Relaxed point defects in MgZr2N3 (Pnma)

Each is one defect in a periodic cell, named by the atoms that it adds and removes. Nearby atoms may have rearranged, and its site needn't be the most stable one. Unless it was free, the lattice is the bulk crystal's, which may come from another functional.

Cu in place of one Mg atom (CuMg15N48Zr32), relaxed in r2SCAN:
96
Lattice="-6.4007 -9.0507 0 0 -18.1015 0 12.8014 9.0507 9.5864" pbc="T T T"
Cu 0.382 -16.732 0.702
Zr -2.372 -21.503 0.801
N -2.38 -19.234 0.789
Zr -2.376 -16.971 0.8
N -2.387 -14.703 0.791
N 0.841 -14.628 0.824
Zr -2.375 -12.439 0.802
Mg 0.777 -12.428 0.783
N -2.389 -10.184 0.799
N 0.837 -10.184 0.825
Zr -2.397 -7.923 0.809
Mg 0.771 -7.922 0.78
N -2.391 -5.658 0.799
N 0.836 -5.658 0.824
Mg 0.777 -3.416 0.784
N 0.847 -1.231 0.828
Zr -0.755 -19.212 2.33
N -0.818 -16.971 2.449
Zr -0.777 -14.718 2.354
Zr 2.415 -14.738 2.433
N -0.774 -12.441 2.399
N 2.434 -12.441 2.404
Zr -0.785 -10.179 2.366
Zr 2.426 -10.187 2.44
N -0.758 -7.921 2.396
N 2.426 -7.921 2.4
Zr -0.786 -5.662 2.365
Zr 2.419 -5.654 2.438
N -0.775 -3.401 2.4
N 2.437 -3.404 2.408
Zr 2.411 -1.106 2.427
N 2.511 1.127 2.47
N 0.815 -19.234 3.994
Zr 0.841 -16.971 3.967
N 0.814 -14.707 3.996
N 4.042 -14.7 3.98
Zr 0.833 -12.447 3.997
Mg 3.984 -12.444 4.008
N 0.82 -10.185 4.001
N 4.039 -10.184 3.967
Zr 0.829 -7.921 4.006
Mg 3.975 -7.921 4.015
N 0.818 -5.656 4.002
N 4.036 -5.654 3.972
Zr 0.832 -3.392 3.993
Mg 3.98 -3.393 4.013
N 4.045 -1.142 3.98
Mg 3.995 1.128 4.027
Mg 2.438 -19.237 5.571
N 2.374 -16.972 5.629
Mg 2.437 -14.705 5.574
Zr 5.583 -14.709 5.587
N 2.374 -12.442 5.623
N 5.599 -12.441 5.591
Mg 2.437 -10.181 5.583
Zr 5.591 -10.183 5.566
N 2.369 -7.92 5.625
N 5.605 -7.92 5.59
Mg 2.438 -5.658 5.582
Zr 5.593 -5.656 5.575
N 2.374 -3.398 5.623
N 5.6 -3.399 5.593
Zr 5.582 -1.131 5.59
N 5.606 1.131 5.591
Zr 3.988 -16.973 7.146
Zr 4.007 -7.922 7.146
N 3.98 -19.243 7.186
N 3.98 -14.697 7.186
N 7.176 -14.709 7.208
Zr 3.993 -12.437 7.156
Zr 7.199 -12.442 7.226
N 3.985 -10.181 7.182
N 7.187 -10.186 7.19
Zr 7.196 -7.922 7.221
N 3.984 -5.661 7.186
N 7.187 -5.655 7.191
Zr 3.996 -3.397 7.159
Zr 7.196 -3.395 7.229
N 7.177 -1.13 7.21
Zr 7.197 1.131 7.262
N 5.52 -16.975 8.701
N 8.877 1.123 8.734
Mg 5.615 -14.678 8.792
N 8.804 -12.45 8.787
N 5.572 -12.436 8.758
Mg 5.627 -10.177 8.801
Zr 8.784 -10.178 8.794
N 5.58 -7.921 8.755
N 8.79 -7.92 8.793
Mg 5.627 -5.665 8.803
Zr 8.781 -5.664 8.793
N 5.572 -3.406 8.758
N 8.807 -3.394 8.785
Mg 5.637 -1.138 8.813
Zr 8.753 -1.114 8.834
Zr 8.76 3.372 8.822

Cu in place of one Zr atom (CuMg16N48Zr31), relaxed in r2SCAN:
96
Lattice="-6.4007 -9.0507 0 0 -18.1015 0 12.8014 9.0507 9.5864" pbc="T T T"
Mg 0.767 -7.921 0.75
Zr -2.371 -21.49 0.794
N -2.384 -19.232 0.803
Zr -2.409 -16.972 0.766
Mg 0.771 -16.97 0.823
N -2.384 -14.709 0.806
N 0.833 -14.719 0.844
Mg 0.764 -12.451 0.797
Zr -2.375 -12.446 0.803
N -2.41 -10.185 0.812
N 0.822 -10.182 0.819
Zr -2.349 -7.919 0.796
N -2.405 -5.653 0.807
N 0.825 -5.659 0.818
Mg 0.768 -3.386 0.802
N 0.832 -1.118 0.846
N -0.883 -16.975 2.294
N 2.496 1.129 2.335
Zr -0.766 -19.163 2.398
Zr -0.764 -14.784 2.395
N -0.782 -12.455 2.399
N 2.422 -12.457 2.405
Zr -0.791 -10.174 2.362
Zr 2.412 -10.167 2.423
N -0.765 -7.92 2.392
N 2.406 -7.921 2.394
Zr -0.787 -5.667 2.362
Zr 2.414 -5.677 2.425
N -0.782 -3.389 2.395
N 2.422 -3.382 2.407
Zr 2.4 -14.736 2.455
Zr 2.383 -1.077 2.476
N 0.774 -19.318 3.976
Cu 1.254 -16.776 3.973
N 4.029 -14.714 3.977
N 0.786 -14.649 3.986
Zr 0.828 -12.418 4.01
Mg 3.98 -12.436 4.004
N 0.809 -10.187 4.003
N 4.032 -10.17 3.97
Zr 0.826 -7.923 3.989
Mg 4.032 -7.923 4.015
N 0.81 -5.662 4.001
N 4.036 -5.675 3.97
Zr 0.831 -3.426 4.012
Mg 3.976 -3.402 4.004
N 4.021 -1.118 3.98
Mg 3.969 1.133 4.024
Mg 2.4 -19.202 5.546
Mg 2.419 -14.717 5.559
Zr 5.573 -14.695 5.59
N 2.373 -12.436 5.621
N 5.597 -12.439 5.58
Mg 2.433 -10.171 5.578
Zr 5.59 -10.157 5.574
N 2.349 -7.922 5.636
Mg 2.433 -5.673 5.577
Zr 5.586 -5.686 5.579
N 2.373 -3.406 5.62
N 5.596 -3.403 5.578
Zr 5.57 -1.146 5.59
N 5.608 1.13 5.599
N 2.431 -16.968 5.682
N 5.518 -7.926 5.664
Zr 3.985 -16.97 7.14
Zr 7.215 -7.919 7.122
N 3.979 -19.237 7.186
N 3.981 -14.702 7.188
N 7.174 -14.714 7.205
Zr 3.989 -12.439 7.155
Zr 7.19 -12.44 7.228
N 3.98 -10.172 7.19
N 7.175 -10.176 7.17
Zr 3.976 -7.923 7.175
N 3.981 -5.668 7.187
N 7.175 -5.662 7.173
Zr 3.986 -3.397 7.151
Zr 7.188 -3.398 7.23
N 7.173 -1.127 7.206
Zr 7.183 1.13 7.239
N 5.56 -16.97 8.75
Mg 5.623 -14.71 8.816
N 5.569 -12.439 8.769
N 8.79 -12.446 8.804
Mg 5.629 -10.173 8.798
Zr 8.763 -10.195 8.772
N 5.561 -7.921 8.76
N 8.782 -7.919 8.771
Mg 5.63 -5.666 8.799
Zr 8.763 -5.644 8.777
N 5.57 -3.4 8.768
N 8.79 -3.393 8.807
Mg 5.624 -1.128 8.817
Zr 8.775 -1.145 8.812
N 8.776 1.131 8.794
Zr 8.776 3.409 8.804

Cu in place of one N atom (CuMg16N47Zr32), relaxed in r2SCAN:
96
Lattice="-6.4007 -9.0507 0 0 -18.1015 0 12.8014 9.0507 9.5864" pbc="T T T"
Zr -2.392 -21.495 0.804
N -2.403 -19.238 0.786
Mg 0.777 -16.969 0.753
N -2.403 -14.699 0.786
N 0.827 -14.702 0.832
Zr -2.393 -12.442 0.804
Mg 0.78 -12.445 0.775
N -2.391 -10.179 0.793
N 0.826 -10.187 0.826
Zr -2.4 -7.918 0.771
Mg 0.783 -7.918 0.815
N -2.391 -5.657 0.793
N 0.826 -5.649 0.826
Mg 0.78 -3.391 0.775
N 0.826 -1.133 0.832
Zr -2.411 -16.969 0.854
Zr -0.777 -10.201 2.344
Zr -0.777 -5.634 2.343
Zr -0.804 -19.265 2.36
N -0.83 -16.969 2.367
Zr -0.804 -14.672 2.36
Zr 2.4 -14.712 2.443
N -0.789 -12.432 2.39
N 2.414 -12.449 2.403
Zr 2.41 -10.194 2.436
N -0.748 -7.918 2.36
N 2.416 -7.918 2.404
Zr 2.41 -5.642 2.436
N -0.789 -3.404 2.39
N 2.414 -3.387 2.403
Zr 2.4 -1.124 2.443
N 2.407 1.133 2.401
Zr 0.644 -16.968 3.846
Mg 4.194 1.134 3.815
N 0.797 -19.246 3.999
N 0.797 -14.692 3.999
N 4.032 -14.711 3.966
Zr 0.8 -12.437 3.987
Mg 3.975 -12.431 4.018
N 0.805 -10.178 4.003
N 4.023 -10.186 3.967
Zr 0.846 -7.918 4.011
Mg 3.94 -7.918 4.034
N 0.805 -5.658 4.003
N 4.023 -5.65 3.967
Zr 0.8 -3.398 3.987
Mg 3.975 -3.405 4.018
N 4.032 -1.124 3.966
Cu 2.514 -16.971 5.473
Mg 2.425 -19.431 5.576
Zr 5.584 -14.716 5.602
Mg 2.425 -14.508 5.576
N 2.38 -12.413 5.621
N 5.584 -12.447 5.584
Mg 2.435 -10.197 5.566
Zr 5.588 -10.173 5.597
N 2.394 -7.918 5.595
N 5.581 -7.918 5.568
Zr 5.587 -5.663 5.597
Mg 2.435 -5.638 5.566
N 2.38 -3.423 5.621
N 5.584 -3.389 5.584
Zr 5.584 -1.119 5.601
N 5.597 1.133 5.584
Zr 3.963 -7.918 7.148
N 3.992 -19.227 7.201
N 3.992 -14.71 7.201
N 7.186 -14.706 7.193
Zr 7.188 -12.456 7.229
Zr 4.006 -12.425 7.172
N 3.987 -10.181 7.197
N 7.183 -10.183 7.198
N 3.987 -5.655 7.197
N 7.182 -5.653 7.199
Zr 4.006 -3.41 7.171
Zr 7.188 -3.38 7.229
N 7.186 -1.13 7.193
Zr 7.248 1.133 7.204
Zr 4.174 -16.968 7.341
Zr 7.072 -7.918 7.341
N 5.618 -16.969 8.818
Mg 5.649 -14.675 8.838
N 5.578 -12.444 8.769
N 8.79 -12.443 8.801
Mg 5.621 -10.211 8.821
Zr 8.781 -10.175 8.782
N 5.577 -7.918 8.786
N 8.792 -7.918 8.802
Zr 8.78 -5.661 8.782
Mg 5.621 -5.625 8.821
N 5.579 -3.392 8.769
N 8.79 -3.393 8.801
Mg 5.649 -1.161 8.838
Zr 8.783 -1.128 8.789
N 8.788 1.133 8.814
Zr 8.784 3.394 8.788
